Relaxed structures from a DFT study of interstitial H near the interface of amorphous HfO2 on monolayer MoS2

They can include metastable forms and reference structures, such as a clean host or a free molecule. Learned potentials proposed many of the starting structures, and made any amorphous part.

A periodic cell (H17Hf92Mo32O192S64, charge +1), relaxed in HSE06+D3(BJ):
397
Lattice="12.6898 10.9897 0 -12.6898 10.9897 0 0 0 19.6023" pbc="T T T"
S 1.285 1.383 1.544
S -3.465 4.123 1.54
S -0.293 4.124 1.535
S -5.072 6.884 1.52
S -1.882 6.873 1.506
S 1.294 6.88 1.522
S 7.62 6.885 1.524
S -9.809 9.642 1.534
S -0.282 9.647 1.509
S 2.883 9.648 1.536
S -3.473 9.657 1.54
S 9.215 9.655 1.546
S -8.245 12.381 1.543
S -5.068 12.381 1.528
S 7.617 12.38 1.533
S -6.657 15.121 1.536
S -3.46 15.115 1.543
S -0.289 15.114 1.546
S 6.03 15.12 1.54
S -1.88 17.86 1.514
S 1.293 17.867 1.532
S -0.285 20.629 1.51
S 2.865 4.127 1.559
S 4.439 6.898 1.558
S -6.657 9.64 1.554
S 6.033 9.643 1.558
S -1.875 12.39 1.563
S 1.288 12.379 1.555
S 4.443 12.383 1.553
S 10.808 12.387 1.56
S 2.863 15.117 1.57
S 4.436 17.885 1.562
Mo -3.48 5.971 3.05
Mo -1.869 8.711 3.034
Mo -1.87 19.699 3.04
Mo -0.299 0.461 3.077
Mo -1.881 3.231 3.089
Mo 1.282 3.213 3.09
Mo -6.65 5.97 3.069
Mo -0.295 5.968 3.054
Mo 2.868 5.966 3.08
Mo 6.04 5.969 3.068
Mo -8.235 8.723 3.087
Mo -5.069 8.712 3.06
Mo 1.292 8.713 3.053
Mo 4.454 8.723 3.088
Mo 7.619 8.712 3.066
Mo -9.824 11.464 3.086
Mo -6.652 11.468 3.079
Mo -3.484 11.475 3.073
Mo -0.295 11.453 3.084
Mo 2.865 11.465 3.095
Mo 6.036 11.468 3.087
Mo 9.204 11.474 3.077
Mo -8.233 14.208 3.085
Mo -5.064 14.213 3.064
Mo -1.88 14.221 3.095
Mo 1.283 14.203 3.105
Mo 4.456 14.21 3.094
Mo 7.625 14.214 3.067
Mo -3.479 16.96 3.055
Mo -0.295 16.956 3.067
Mo 2.868 16.956 3.09
Mo 1.292 19.702 3.058
S 1.267 1.371 4.611
S 2.877 4.138 4.625
S -3.482 4.153 4.606
S -0.296 4.16 4.612
S -5.058 6.888 4.595
S -1.895 6.885 4.569
S 1.285 6.886 4.602
S 4.46 6.881 4.614
S 7.629 6.885 4.598
S -9.827 9.626 4.616
S -6.639 9.632 4.621
S -3.464 9.606 4.558
S -0.289 9.601 4.578
S 2.86 9.621 4.618
S 6.048 9.63 4.626
S 9.224 9.606 4.564
S -8.233 12.377 4.622
S -5.071 12.389 4.611
S -1.904 12.374 4.619
S 1.27 12.361 4.629
S 4.454 12.379 4.633
S 7.619 12.391 4.616
S 10.789 12.376 4.618
S -6.641 15.132 4.606
S -3.484 15.141 4.61
S -0.298 15.148 4.625
S 2.88 15.13 4.638
S 6.051 15.136 4.611
S -1.897 17.875 4.579
S 1.286 17.879 4.612
S 4.464 17.875 4.618
S -0.29 20.595 4.581
H -3.661 10.111 6.674
H 9.04 10.166 6.66
H -1.406 7.431 6.882
H -1.412 18.43 6.925
O -10.136 12.95 7.13
H -3.696 14.393 7.129
H -3.682 3.448 7.165
O -0.827 10.679 7.235
O 2.476 13.071 7.221
O -0.602 2.604 7.322
O -0.562 7.512 7.337
O 11.912 10.701 7.266
O 9.169 10.824 7.349
O -0.657 13.569 7.33
O -0.552 18.52 7.345
O -3.562 10.784 7.353
H 6.278 16.437 7.426
O -5.966 6.3 7.545
Hf -2 12.2 7.533
Hf 10.741 12.214 7.538
H -6.37 16.425 7.463
O 6.706 6.315 7.582
O 1.573 15.772 7.617
O 3.626 17.597 7.64
O 1.603 4.814 7.688
O 3.627 6.671 7.67
O -8.378 9.776 7.821
O 4.29 9.852 7.822
O -7.368 14.885 7.831
O 5.322 14.889 7.8
O -10.784 9.77 7.943
O 1.884 9.832 7.945
O -3.754 13.799 7.891
O 8.942 13.851 7.932
Hf 1.153 2.828 8.176
Hf 3.631 4.799 8.335
Hf -9.574 11.46 8.299
Hf 3.083 11.563 8.321
O -7.517 12.064 8.256
O 5.164 12.119 8.267
Hf 1.006 13.87 8.325
Hf 3.577 15.709 8.284
O -1.693 16.016 8.329
O -1.69 5.008 8.387
Hf -0.051 9.323 8.369
Hf -0.039 20.288 8.384
Hf 0.058 5.87 8.549
O -5.13 8.971 8.501
O 7.559 9.024 8.479
Hf -9.447 8.21 8.626
Hf 3.224 8.293 8.62
Hf 0.086 16.832 8.565
Hf -6.104 13.578 8.668
Hf 6.581 13.61 8.664
Hf 5.965 10.253 8.846
Hf -6.71 10.206 8.852
O 1.256 7.568 9.036
O 1.275 18.524 9.056
O 1.085 1.166 9.266
Hf -5.509 7.034 9.262
Hf 7.207 7.099 9.265
O -5.197 11.657 9.259
O 7.492 11.686 9.251
O 1.048 12.135 9.291
O -3.592 6.443 9.437
O -1.984 8.843 9.394
Hf -3.593 10.065 9.405
Hf 9.105 10.088 9.393
O -2.238 11.713 9.433
O 10.47 11.746 9.437
O -3.597 17.436 9.435
O -1.987 19.856 9.393
O 2.914 3.259 9.567
Hf -3.125 4.434 9.647
O -7.401 8.072 9.569
O 5.294 8.135 9.569
O 2.949 14.198 9.592
O -5.193 15.351 9.568
Hf -3.075 15.41 9.6
O 7.459 15.418 9.583
H -0.451 3.567 9.901
O 0.408 4.101 9.853
O 0.534 15.259 9.878
O 3.742 5.525 10.226
O 3.712 16.525 10.173
O 0.404 9.761 10.318
O -9.522 11.161 10.308
O 3.155 11.182 10.324
O 0.436 20.727 10.329
O -0.436 6.534 10.462
O -6.745 13.523 10.53
O 5.955 13.547 10.532
O -0.487 17.555 10.452
O -1.604 3.234 10.642
O -1.599 14.193 10.588
O 3.042 8.3 10.726
O 3.049 19.28 10.745
O 8.453 8.564 10.848
O -6.905 10.559 10.781
O 5.774 10.604 10.78
Hf -2.473 7.38 10.929
O -4.227 8.547 10.862
Hf -2.469 18.357 10.931
O -4.148 13.621 11.044
O 8.562 13.662 11.018
O -6.209 6.232 11.107
O 6.486 6.225 11.064
Hf 0.869 8.022 11.153
Hf -11.513 11.526 11.162
Hf 1.164 11.535 11.179
Hf 0.871 18.966 11.171
Hf 4.627 7.02 11.277
O -3.814 10.929 11.319
O 8.881 10.95 11.308
Hf 10.296 12.55 11.34
Hf -2.39 12.559 11.322
Hf 4.602 17.97 11.298
O -2.436 5.39 11.402
Hf -5.592 12.046 11.438
Hf 7.103 12.068 11.424
O -2.427 16.35 11.365
Hf 3.024 3.932 11.497
Hf 2.961 14.977 11.466
Hf -5.818 15.141 11.562
Hf 6.835 15.162 11.586
Hf -0.49 15.672 11.633
Hf -0.512 4.769 11.823
Hf -8.653 10.202 11.864
Hf 4.033 10.22 11.865
O 1.524 5.29 11.962
O 1.516 16.384 11.967
O 1.842 2.271 12.117
O -1.044 8.27 12.117
O 1.805 13.286 12.099
O -1.044 19.274 12.118
O -0.636 0.783 12.18
O -0.642 11.762 12.19
O -7.755 15.185 12.33
O 4.893 15.224 12.308
O 2.039 10.196 12.445
O -7.487 8.603 12.493
O 5.212 8.621 12.488
O -10.629 10.244 12.469
Hf -4.411 9.301 12.771
Hf 8.28 9.31 12.767
O -3.402 7.408 13.001
O 1.513 7.831 13
O -8.122 11.628 13.04
O 6.876 13.422 13.048
O -4.476 15.669 13.041
O -3.394 18.401 12.986
O 1.527 18.868 13.02
O -4.487 4.681 13.05
O 3.782 6.535 13.107
O 4.529 11.628 13.065
O -5.807 13.411 13.057
O 3.769 17.523 13.141
O -5.548 10.869 13.184
O 7.131 10.88 13.163
O -2.861 12.68 13.306
O 9.818 12.69 13.308
O -0.383 3.539 13.406
O -0.366 14.577 13.362
O -2.712 9.826 13.527
O 9.97 9.85 13.521
O -0.52 6.095 13.582
O -0.482 17.149 13.65
O 2.837 4.001 13.711
O 2.798 15.009 13.689
Hf 1.855 6.054 13.977
Hf 1.796 17.058 13.981
Hf -1.614 18.946 14.049
Hf -1.635 7.958 14.057
Hf -1.481 11.352 14.13
Hf 11.209 11.357 14.137
Hf 1.334 13.586 14.136
Hf 1.361 2.575 14.16
O -6.651 5.956 14.202
O 6.051 5.963 14.19
Hf -7.656 7.743 14.335
Hf 5.044 7.741 14.326
Hf -4.128 14.007 14.29
Hf 8.552 14.016 14.301
Hf -4.618 6.295 14.409
O -5.496 8.317 14.392
O 7.202 8.322 14.382
Hf 1.614 9.427 14.358
Hf 5.916 11.888 14.445
Hf -4.606 17.284 14.399
Hf 1.62 20.436 14.375
Hf 4.696 4.456 14.468
O -0.415 9.581 14.523
Hf -6.766 11.882 14.453
Hf 4.65 15.467 14.46
O -0.413 20.594 14.524
O 1.706 11.506 14.642
O -10.955 11.521 14.673
O -9.119 9.098 14.835
O 3.569 9.087 14.816
O -2.665 6.175 15.131
O 4.814 13.497 15.145
O -2.662 17.179 15.131
Hf -1.102 4.773 15.201
O -7.87 13.481 15.164
Hf -1.099 15.776 15.173
O 0.966 4.559 15.309
O 1.368 7.509 15.343
O -0.226 12.743 15.336
O 0.956 15.544 15.317
O -0.211 1.748 15.359
O 1.355 18.526 15.364
O -2.48 3.273 15.473
O -4.853 4.542 15.524
O 3.484 5.848 15.453
O -5.14 12.781 15.546
O 7.542 12.781 15.543
O -2.476 14.267 15.456
O -4.853 15.532 15.511
O 3.448 16.827 15.475
O -6.969 10.306 15.666
O 5.722 10.304 15.651
O -2.478 11.521 15.802
O 10.225 11.527 15.811
O -2.703 8.703 15.87
O 9.993 8.713 15.87
O 2.287 2.58 16.111
O 2.278 13.565 16.094
O -0.675 6.532 16.4
O -7.437 7.811 16.362
O 5.258 7.811 16.352
O -0.675 17.503 16.446
O -4.82 6.951 16.484
O 7.873 6.952 16.476
Hf -5.616 8.908 16.584
Hf 7.081 8.91 16.58
O -11.028 9.668 16.637
O 1.662 9.656 16.61
O -7.374 15.51 16.598
O 5.302 15.508 16.6
Hf -11.389 11.698 16.723
Hf 1.298 11.694 16.692
Hf -8.787 9.501 16.848
Hf 3.907 9.504 16.827
Hf -1.435 2.077 17.046
Hf -1.437 13.068 17.028
Hf -2.481 7.115 17.113
O 8.103 10.524 17.149
Hf -8.433 13.425 17.116
Hf 4.247 13.429 17.098
Hf -2.48 18.109 17.111
O -0.821 4.074 17.161
Hf 0.856 7.716 17.225
O -4.588 10.518 17.155
O -0.83 15.053 17.152
Hf 0.851 18.703 17.244
Hf 1.257 3.974 17.287
Hf -5.472 5.078 17.338
Hf -2.401 10.186 17.342
Hf 10.29 10.183 17.346
O -9.333 11.512 17.311
O 3.352 11.506 17.282
Hf 1.243 14.958 17.284
Hf -5.456 16.068 17.331
Hf 3.831 5.986 17.439
O -0.592 11.103 17.395
O 12.096 11.116 17.426
Hf 3.815 16.964 17.45
Hf -4.917 12.539 17.513
Hf 7.764 12.541 17.513
O 1.662 5.914 17.829
O 3.079 7.909 17.782
O 1.657 16.895 17.845
O 3.073 18.894 17.797
O -1.027 8.442 17.922
O 5.816 12.544 17.916
O -6.861 12.551 17.933
O -1.037 19.45 17.925
O 0.577 2.209 18.012
O 3.277 3.994 18.035
O 0.57 13.183 17.992
O 3.265 14.968 18.038
O -7.031 9.455 18.138
O 5.658 9.461 18.125
O -4.841 14.425 18.13
O 7.826 14.425 18.141
O -3.495 5.653 18.215
O -2.918 12.251 18.181
O 9.762 12.264 18.184
O -3.494 16.652 18.22
O -3.655 8.522 18.262
O 9.022 8.525 18.259
O -7.009 6.086 18.521
O 5.69 6.087 18.513
H -6.85 10.329 18.505
H 5.832 10.34 18.486
H -3.128 4.875 18.639
H -3.122 15.87 18.632
H 5.851 6.848 19.075
H -6.849 6.856 19.07
H -3.752 8.409 19.208
H 8.922 8.405 19.204

A periodic cell (H17Hf92Mo32O192S64, net moment 1 μB), relaxed in HSE06+D3(BJ):
397
Lattice="12.6898 10.9897 0 -12.6898 10.9897 0 0 0 19.6023" pbc="T T T"
S -3.44 4.12 1.546
S -5.05 6.88 1.527
S -1.856 6.867 1.518
S 1.316 6.874 1.54
S 7.639 6.881 1.529
S -9.785 9.642 1.544
S -0.259 9.638 1.518
S 2.904 9.641 1.546
S -3.451 9.651 1.549
S 9.239 9.653 1.55
S -5.05 12.377 1.537
S 7.64 12.376 1.538
S -6.639 15.118 1.547
S -3.441 15.11 1.546
S -0.267 15.11 1.548
S 6.052 15.117 1.544
S -1.857 17.857 1.516
S 1.317 17.864 1.535
S -0.259 20.63 1.518
S 1.31 1.384 1.561
S -0.266 4.12 1.552
S 2.886 4.124 1.577
S 4.459 6.893 1.571
S -6.636 9.639 1.561
S 6.054 9.638 1.564
S -8.225 12.38 1.559
S -1.855 12.384 1.566
S 1.31 12.372 1.558
S 4.465 12.378 1.559
S 10.836 12.384 1.569
S 2.886 15.113 1.573
S 4.459 17.882 1.567
Mo -1.847 8.706 3.044
Mo -1.846 19.696 3.043
Mo -0.273 0.458 3.092
Mo -1.858 3.228 3.099
Mo 1.305 3.21 3.112
Mo -6.628 5.966 3.075
Mo -3.458 5.967 3.058
Mo -0.273 5.962 3.073
Mo 2.89 5.963 3.098
Mo 6.062 5.966 3.078
Mo -8.212 8.719 3.095
Mo -5.047 8.708 3.068
Mo 1.314 8.708 3.067
Mo 4.477 8.719 3.099
Mo 7.643 8.709 3.069
Mo -0.274 11.448 3.088
Mo -9.802 11.461 3.102
Mo -6.631 11.464 3.091
Mo -3.462 11.471 3.079
Mo 2.886 11.461 3.102
Mo 6.059 11.464 3.092
Mo 9.228 11.471 3.082
Mo -8.212 14.206 3.101
Mo -5.042 14.21 3.071
Mo -1.858 14.217 3.097
Mo 1.304 14.199 3.107
Mo 4.478 14.206 3.098
Mo 7.647 14.21 3.071
Mo -3.457 16.957 3.057
Mo -0.272 16.952 3.068
Mo 2.891 16.952 3.094
Mo 1.315 19.697 3.064
S 1.292 1.368 4.636
S -3.461 4.15 4.613
S 2.901 4.135 4.645
S -0.277 4.153 4.632
S -5.036 6.883 4.602
S -1.876 6.881 4.582
S 1.306 6.884 4.62
S 4.486 6.88 4.628
S 7.655 6.883 4.603
S -9.805 9.618 4.625
S -6.617 9.627 4.63
S -3.442 9.602 4.566
S -0.269 9.6 4.589
S 2.883 9.62 4.628
S 6.073 9.627 4.633
S 9.249 9.602 4.567
S -8.212 12.374 4.638
S -5.048 12.387 4.62
S -1.881 12.371 4.622
S 1.29 12.358 4.632
S 4.476 12.376 4.638
S 7.642 12.388 4.621
S 10.809 12.372 4.625
S -6.615 15.131 4.618
S -3.46 15.139 4.612
S -0.277 15.143 4.627
S 2.9 15.124 4.641
S 6.073 15.131 4.615
S -1.875 17.87 4.58
S 1.307 17.873 4.616
S 4.486 17.87 4.624
S -0.266 20.587 4.588
H -3.653 10.131 6.672
H 9.044 10.121 6.673
H -1.431 7.446 6.946
H -1.425 18.423 6.948
H -3.688 3.416 7.132
H -3.676 14.406 7.135
O 11.863 10.677 7.234
O 2.479 13.035 7.219
O -10.16 13.098 7.219
O -0.562 7.531 7.347
O -0.809 10.677 7.251
O -3.55 10.805 7.347
O 9.131 10.798 7.348
O -0.636 13.574 7.33
O -0.552 18.515 7.34
O -0.634 2.579 7.375
H 6.285 5.444 7.446
O 6.72 6.304 7.55
Hf -1.974 12.2 7.542
Hf 10.704 12.202 7.538
H 6.293 16.429 7.453
O 1.574 4.775 7.622
O -5.969 6.302 7.559
O 1.589 15.769 7.616
O 3.628 17.614 7.642
O 3.619 6.618 7.652
O -8.384 9.806 7.801
O 4.292 9.811 7.822
O -7.372 14.888 7.809
O 5.321 14.881 7.804
O -10.789 9.761 7.88
O 1.889 9.796 7.946
O -3.742 13.816 7.899
O 8.939 13.814 7.894
O -7.518 12.095 8.241
Hf 3.578 4.728 8.29
O -1.707 5.029 8.328
Hf -9.606 11.512 8.263
Hf 3.08 11.52 8.313
O 5.161 12.088 8.256
Hf 1.031 13.862 8.33
Hf 3.588 15.727 8.291
O -1.687 16.02 8.332
Hf 1.05 2.865 8.353
Hf -0.048 9.304 8.386
Hf -0.034 20.3 8.357
O -5.141 9.004 8.482
O 7.551 8.99 8.485
Hf 0.079 5.837 8.563
Hf -9.454 8.242 8.606
Hf 3.233 8.239 8.619
Hf 0.095 16.832 8.567
Hf -6.108 13.595 8.658
Hf 6.578 13.585 8.66
Hf -6.728 10.239 8.843
Hf 5.965 10.226 8.845
O 1.271 7.54 9.047
O 1.273 18.536 9.05
O 1.143 1.027 9.152
Hf -5.503 7.079 9.258
Hf 7.196 7.057 9.257
O -5.2 11.675 9.252
O 7.488 11.667 9.251
O 1.046 12.123 9.292
O -3.605 6.446 9.434
O -1.997 8.856 9.396
Hf -3.599 10.076 9.401
Hf 9.098 10.062 9.396
O -2.234 11.718 9.437
O 10.451 11.72 9.434
O -3.593 17.432 9.43
O -1.994 19.837 9.388
O 2.919 3.225 9.607
Hf -3.095 4.434 9.597
O -7.405 8.101 9.56
O 5.287 8.093 9.563
O 2.951 14.206 9.586
O -5.202 15.381 9.563
Hf -3.076 15.41 9.599
O 7.485 15.364 9.568
O 0.51 4.282 9.88
O 0.537 15.258 9.872
O 3.725 5.528 10.182
O 3.711 16.528 10.179
O 0.422 9.735 10.336
O -9.521 11.171 10.282
O 3.158 11.173 10.318
O 0.41 20.739 10.307
H -0.279 2.197 10.422
O -0.486 6.576 10.451
O -6.743 13.538 10.523
O 5.953 13.528 10.528
O -0.477 17.556 10.456
O -1.616 3.224 10.632
O -1.592 14.194 10.586
O 3.047 8.293 10.736
O 3.044 19.295 10.729
O -4.245 8.554 10.849
O -6.916 10.583 10.776
O 5.78 10.578 10.777
Hf -2.474 7.372 10.929
O 8.451 8.547 10.851
Hf -2.469 18.353 10.927
O -4.144 13.637 11.031
O 8.561 13.618 11.039
O -6.215 6.223 11.068
O 6.485 6.223 11.078
Hf -11.547 11.557 11.116
Hf 0.872 7.984 11.165
Hf 1.165 11.524 11.182
Hf 0.862 18.995 11.157
Hf 4.613 6.989 11.281
O -3.817 10.938 11.312
O 8.886 10.927 11.314
Hf 10.315 12.527 11.344
Hf -2.389 12.567 11.322
Hf 4.604 17.988 11.277
O -2.428 5.366 11.363
Hf -5.593 12.056 11.425
Hf 7.111 12.055 11.425
O -2.423 16.348 11.363
Hf 2.983 3.984 11.483
Hf 2.973 14.97 11.467
Hf -5.831 15.15 11.559
Hf 6.851 15.148 11.562
Hf -0.483 15.673 11.63
Hf -0.482 4.719 11.661
Hf -8.682 10.216 11.841
Hf 4.036 10.207 11.858
O 1.528 5.387 11.971
O 1.522 16.362 11.972
O 1.826 2.285 12.1
O -1.05 8.282 12.12
O 1.807 13.284 12.098
O -1.051 19.276 12.121
O -0.648 0.709 12.238
O -0.643 11.764 12.19
O -7.777 15.216 12.313
O 4.907 15.214 12.303
O -10.667 10.257 12.437
O -7.497 8.617 12.477
O 5.209 8.606 12.485
O 2.06 10.228 12.467
Hf -4.414 9.311 12.761
Hf 8.276 9.299 12.764
O -4.488 4.685 13.037
O -3.402 7.41 12.986
O 1.521 7.871 13.017
O -8.152 11.624 13.043
O -5.819 13.418 13.046
O 6.874 13.418 13.047
O -4.487 15.672 13.041
O -3.401 18.391 12.988
O 1.53 18.868 13.001
O 3.774 6.535 13.125
O 4.544 11.621 13.054
O 3.773 17.525 13.121
O -5.558 10.877 13.17
O 7.137 10.875 13.169
O -2.869 12.689 13.302
O 9.82 12.674 13.313
O -0.362 3.577 13.359
O -0.37 14.574 13.361
O -2.723 9.84 13.524
O 9.959 9.829 13.54
O -0.492 6.144 13.622
O -0.485 17.146 13.636
O 2.806 4.016 13.696
O 2.809 15.005 13.69
Hf 1.81 6.07 13.979
Hf -1.621 7.956 14.047
Hf 1.804 17.062 13.969
Hf 1.337 2.587 14.132
Hf -1.489 11.355 14.128
Hf 1.335 13.59 14.134
Hf -1.621 18.936 14.052
O -6.65 5.968 14.191
O 6.041 5.964 14.199
Hf 11.198 11.335 14.152
Hf 5.033 7.745 14.326
Hf -7.662 7.751 14.315
Hf -4.137 14.012 14.285
Hf 8.556 14.015 14.283
Hf -4.617 6.299 14.396
O -5.497 8.327 14.379
O 7.196 8.321 14.385
Hf 1.616 9.448 14.37
Hf -6.783 11.891 14.433
Hf 5.919 11.891 14.44
Hf 4.662 15.466 14.446
Hf -4.616 17.285 14.4
Hf 1.612 20.445 14.351
Hf 4.663 4.475 14.452
O -0.417 9.596 14.525
O -0.42 20.571 14.548
O -10.972 11.522 14.66
O 1.712 11.523 14.656
O -9.126 9.107 14.816
O 3.571 9.101 14.828
O -2.668 6.19 15.127
O -7.881 13.499 15.145
O 4.814 13.499 15.143
O -2.67 17.177 15.131
Hf -1.101 4.787 15.166
Hf -1.1 15.778 15.159
O -0.227 1.753 15.344
O 0.956 4.563 15.311
O -0.227 12.752 15.338
O 0.957 15.551 15.307
O 1.371 18.53 15.348
O -2.48 3.284 15.449
O 1.363 7.535 15.358
O -4.854 4.548 15.511
O 3.46 5.847 15.464
O -5.151 12.784 15.536
O 7.546 12.787 15.538
O -2.482 14.273 15.45
O -4.856 15.533 15.514
O 3.456 16.832 15.459
O -6.973 10.316 15.654
O 5.728 10.315 15.66
O -2.481 11.532 15.803
O 10.199 11.532 15.826
O -2.706 8.716 15.872
O 9.97 8.716 15.886
O 2.275 2.585 16.099
O 2.277 13.576 16.098
O -7.443 7.821 16.345
O -0.677 6.531 16.419
O 5.256 7.82 16.354
O -0.677 17.529 16.409
O -4.825 6.961 16.475
O 7.865 6.954 16.48
Hf -5.622 8.918 16.567
Hf 7.079 8.915 16.576
O -11.028 9.674 16.625
O 1.662 9.673 16.628
O -7.386 15.512 16.598
O 5.305 15.514 16.593
Hf -11.395 11.705 16.705
Hf 1.297 11.708 16.702
Hf -8.793 9.51 16.828
Hf 3.905 9.51 16.837
Hf -1.444 2.086 17.034
Hf -1.443 13.08 17.024
O -0.833 4.076 17.147
Hf -2.482 7.124 17.107
Hf -8.444 13.436 17.098
Hf 4.249 13.441 17.095
O -0.833 15.071 17.143
Hf -2.483 18.11 17.111
Hf 0.851 7.723 17.233
O -4.594 10.523 17.157
O 8.095 10.525 17.18
Hf 0.85 18.716 17.222
Hf 1.241 3.979 17.279
Hf -5.47 5.086 17.325
Hf -2.404 10.192 17.341
O -9.339 11.519 17.294
O 3.354 11.52 17.291
Hf 1.242 14.971 17.276
Hf -5.469 16.071 17.329
Hf 3.818 5.984 17.441
Hf 10.283 10.188 17.357
O -0.598 11.119 17.403
O 12.091 11.116 17.413
Hf 3.817 16.977 17.433
Hf -4.927 12.545 17.502
Hf 7.767 12.549 17.506
O 1.654 5.916 17.839
O 3.076 7.912 17.79
O 1.652 16.909 17.831
O 3.074 18.903 17.787
O -1.03 8.459 17.923
O -6.873 12.558 17.919
O 5.82 12.564 17.917
O -1.034 19.446 17.927
O 0.566 2.21 18.002
O 3.264 3.993 18.036
O 0.565 13.203 17.997
O 3.265 14.986 18.032
O -7.037 9.46 18.126
O 5.658 9.459 18.133
O -4.857 14.429 18.133
O 7.832 14.436 18.133
O -3.5 5.667 18.214
O -2.928 12.269 18.177
O 9.762 12.277 18.194
O -3.499 16.651 18.219
O -3.653 8.528 18.266
O 9.028 8.519 18.273
O -7.01 6.099 18.51
O 5.68 6.093 18.517
H -6.857 10.336 18.488
H 5.843 10.334 18.496
H -3.131 4.878 18.618
H -3.129 15.863 18.622
H -6.85 6.882 19.042
H 5.841 6.874 19.05
H -3.744 8.403 19.211
H 8.927 8.385 19.216
